Relaxed surfaces of Bi5Ti2O12 (C2/m)

Miller indices refer to the conventional cell with roughly a = 12.7 Å, b = 6.1 Å, c = 7.4 Å, beta = 107.2°. A slab's termination, or an adsorbate's site, needn't be the most stable one. Unless it was free, the lattice is the bulk crystal's, which may come from another functional.

A (110) slab (20 Bi, 48 O and 8 Ti atoms), relaxed in r2SCAN with the first 26 atoms held:
76
Lattice="7.009 0 0 3.0275 14.0895 0 0 0 25.5436" pbc="T T F"
Bi 7.178 1.842 11.083
Bi 6.188 5.488 11.102
Bi 5.187 8.887 11.083
Bi 4.198 12.533 11.102
Ti 4.02 2.959 11.482
Ti 9.038 10.004 11.482
O 5.747 3.471 12.189
O 4.507 6.887 12.229
O 3.757 10.515 12.189
O 9.525 13.931 12.229
O 3.767 1.542 12.782
O 3.026 4.024 12.762
Bi 2.401 6.305 12.772
O 8.786 8.587 12.782
O 8.044 11.068 12.762
Bi 7.419 13.35 12.772
O 7.304 5.724 13.314
O 5.313 12.769 13.314
O 1.046 2.095 13.355
O 6.064 9.14 13.355
Ti 2.773 2.607 14.061
Ti 7.791 9.651 14.061
Bi 0.605 0.078 14.441
Bi 5.623 7.122 14.441
Bi 6.624 3.723 14.461
Bi 4.633 10.768 14.461
O 3.342 11.691 7.422
Bi 9.871 13.998 7.438
O 6.291 2.021 7.516
O 4.025 3.734 7.698
O 2.343 6.542 8.044
O 8.741 9.468 7.996
O 7.987 13.45 8.097
Ti 5.479 3.142 8.591
Ti 3.236 10.495 8.634
Bi 2.442 4.577 8.909
Bi 7.213 11.459 8.936
Bi 3.218 0.755 9.001
Bi 8.338 7.821 9.247
O 0.819 0.132 9.345
O 6.853 3.963 9.533
O 6.342 7.373 9.499
O 4.917 10.642 9.496
O 4.974 1.851 9.982
O 9.266 11.455 10.003
O 2.995 8.805 10.217
O 4.159 4.481 10.278
O 6.403 13.084 10.253
O 2.454 2.203 10.492
O 7.439 9.65 10.46
O 1.6 6.218 10.72
O 8.221 13.437 14.824
O 4.339 3.363 15.052
O 2.381 10.005 15.084
O 2.634 1.085 15.265
O 3.418 6.571 15.29
O 6.826 10.85 15.327
O 7.563 8.2 15.541
O 1.82 3.715 15.561
O 6.949 1.603 16.011
O 4.904 9.013 16.048
O 3.479 12.282 16.044
O 5.975 5.434 16.198
Bi 8.492 11.834 16.297
Bi 3.575 4.811 16.543
Bi 4.351 0.989 16.634
Bi 2.607 8.196 16.607
Ti 6.585 9.16 16.91
Ti 1.314 2.423 16.952
O 1.834 6.205 17.447
O 8.088 10.187 17.548
O 7.477 13.113 17.5
O 2.769 1.832 17.846
O 7.511 3.544 18.027
Bi 6.958 5.657 18.105
O 6.479 7.964 18.122

A (111) slab (15 Bi, 36 O and 6 Ti atoms, net moment 0.9 μB), relaxed in r2SCAN with the first 22 atoms held:
57
Lattice="7.009 0 0 0.6263 9.4808 0 0 0 26.8561" pbc="T T F"
O 3.456 2.694 11.371
Bi 5.839 3.414 11.376
O 3.972 7.486 11.463
O 6.28 5.691 11.635
Bi 3.787 0.282 11.723
O 6.17 1.002 11.727
O 1.251 7.613 12.25
Ti 0.998 5.708 12.508
O 0.676 3.698 12.838
O 2.106 0.787 13.446
O 5.063 3.973 13.505
Bi 4.849 6.397 13.473
Bi 0 0 13.56
Bi 2.786 3.084 13.647
O 2.572 5.508 13.615
O 5.529 8.694 13.674
O 6.959 5.783 14.282
Ti 6.637 3.773 14.613
O 6.384 1.868 14.871
O 1.466 8.479 15.393
Bi 3.848 9.199 15.397
O 1.355 3.79 15.485
Bi 1.388 6.991 7.434
O 6.283 6.208 7.522
Bi 6.544 4.012 7.707
O 1.873 9.444 7.653
O 1.528 4.864 7.787
O 3.231 1.808 8.371
Ti 2.789 0.118 8.635
O 3.171 7.279 8.841
O 5.099 4.387 9.259
O 5.163 9.099 9.332
Bi 6.798 0.515 9.432
O 0.469 2.89 9.424
Bi 2.66 3.611 9.445
O 0.648 7.671 9.424
Bi 5.442 6.751 9.536
O 1.861 0.065 10.301
Ti 2.314 7.364 10.616
O 1.991 5.571 10.897
O 4.234 6.76 15.636
O 3.597 2.002 15.732
Bi 1.677 6 15.785
O 5.721 3.909 16.315
Ti 5.543 2.044 16.699
O 5.832 9.402 16.748
Bi 4.998 5.905 17.348
O 6.981 6.319 17.32
O 0.145 1.581 17.458
Bi 2.436 2.618 17.468
O 3.288 4.828 17.55
O 2.49 0.344 17.695
Bi 0.988 8.946 17.727
O 4.467 1.96 18.234
O 4.363 7.576 18.394
Ti 5.005 9.351 18.428
O 6.459 9.225 19.38

A (221) slab (25 Bi, 60 O and 10 Ti atoms, net moment 0.6 μB), relaxed in r2SCAN with the first 35 atoms held:
95
Lattice="7.009 0 0 -1.3644 15.7857 0 0 0 26.4921" pbc="T T F"
O 3.538 15.054 11.141
O 4.179 7.12 11.218
Bi 1.796 6.423 11.398
Bi 2.858 12.781 11.532
O 6.384 2.14 11.622
O 5.694 10.01 11.606
O 1.355 4.155 11.727
O 0.581 11.958 11.896
O 3.073 10.445 12.18
O 3.663 2.463 12.35
O 5.643 4.478 12.455
Bi 0.795 9.622 12.544
O 4.969 12.394 12.471
Bi 3.222 0.195 12.679
O 0.115 7.35 12.936
O -0.525 15.284 12.858
Ti 5.39 2.701 13.189
Bi 5.018 6.618 13.246
Ti 4.646 10.534 13.303
O 2.912 5.886 13.557
O 2.188 13.738 13.634
Bi -0.194 13.04 13.813
Bi 2.232 3.613 13.948
O 5.068 0.842 14.021
O 4.394 8.758 14.038
O -0.635 10.773 14.142
O -0.045 2.79 14.312
O 2.446 1.277 14.596
O 1.672 9.081 14.766
O 4.342 3.226 14.886
O 3.652 11.096 14.87
Bi 0.169 0.454 14.96
Bi 1.231 6.813 15.095
O 5.858 6.116 15.274
O 5.134 13.968 15.351
O -0.203 4.651 7.347
O 5.823 12.871 7.413
O 1.099 7.201 7.749
Bi 3.656 12.092 7.825
O 0.658 15.032 7.944
Bi 6.016 2.659 7.965
O 2.812 10.151 8.215
O 3.682 1.869 8.254
Ti 0.944 5.578 8.369
Bi 0.594 9.217 8.437
Ti 0.067 13.326 8.523
O 5.746 0.18 8.691
O 5.535 8.421 8.964
O 2.283 13.38 8.985
Bi 2.371 15.635 8.951
O 2.557 5.259 9.273
Bi 4.917 6.367 9.266
O 0.162 11.483 9.313
O 0.635 2.958 9.398
O 5.155 3.764 9.619
O 4.374 11.635 9.796
Bi 2.925 2.974 10.025
O -0.085 5.789 10.011
Bi 3.803 9.442 10.115
O -0.8 13.677 10.137
O 1.376 8.695 10.353
O 2.538 0.612 10.456
Ti -0.89 11.803 10.783
Bi 5.569 15.742 10.779
Ti -0.291 3.788 10.894
Ti 3.319 9.447 15.598
Ti 3.917 1.433 15.709
Bi 3.103 13.279 15.713
O 0.489 12.624 16.036
O 1.652 4.54 16.139
Bi 6.234 3.793 16.377
O 2.463 15.344 16.355
O 3.112 7.447 16.481
Bi 0.102 10.262 16.467
O 5.662 1.6 16.696
O 4.881 9.472 16.873
O 2.393 10.278 17.094
O 2.865 1.753 17.18
Bi 5.119 6.868 17.226
O 0.471 7.977 17.219
O 4.502 4.814 17.528
Bi -0.708 13.386 17.541
O -0.62 15.642 17.508
O 4.29 13.055 17.801
Ti 1.596 15.695 17.969
Bi 2.434 4.018 18.055
Ti 2.084 7.658 18.123
O -0.655 11.366 18.238
O 0.215 3.085 18.278
Bi 4.021 10.576 18.527
O 1.005 13.989 18.548
Bi 6.381 1.144 18.667
O 1.928 6.034 18.743
O 4.213 0.364 19.08
O 3.231 8.584 19.146
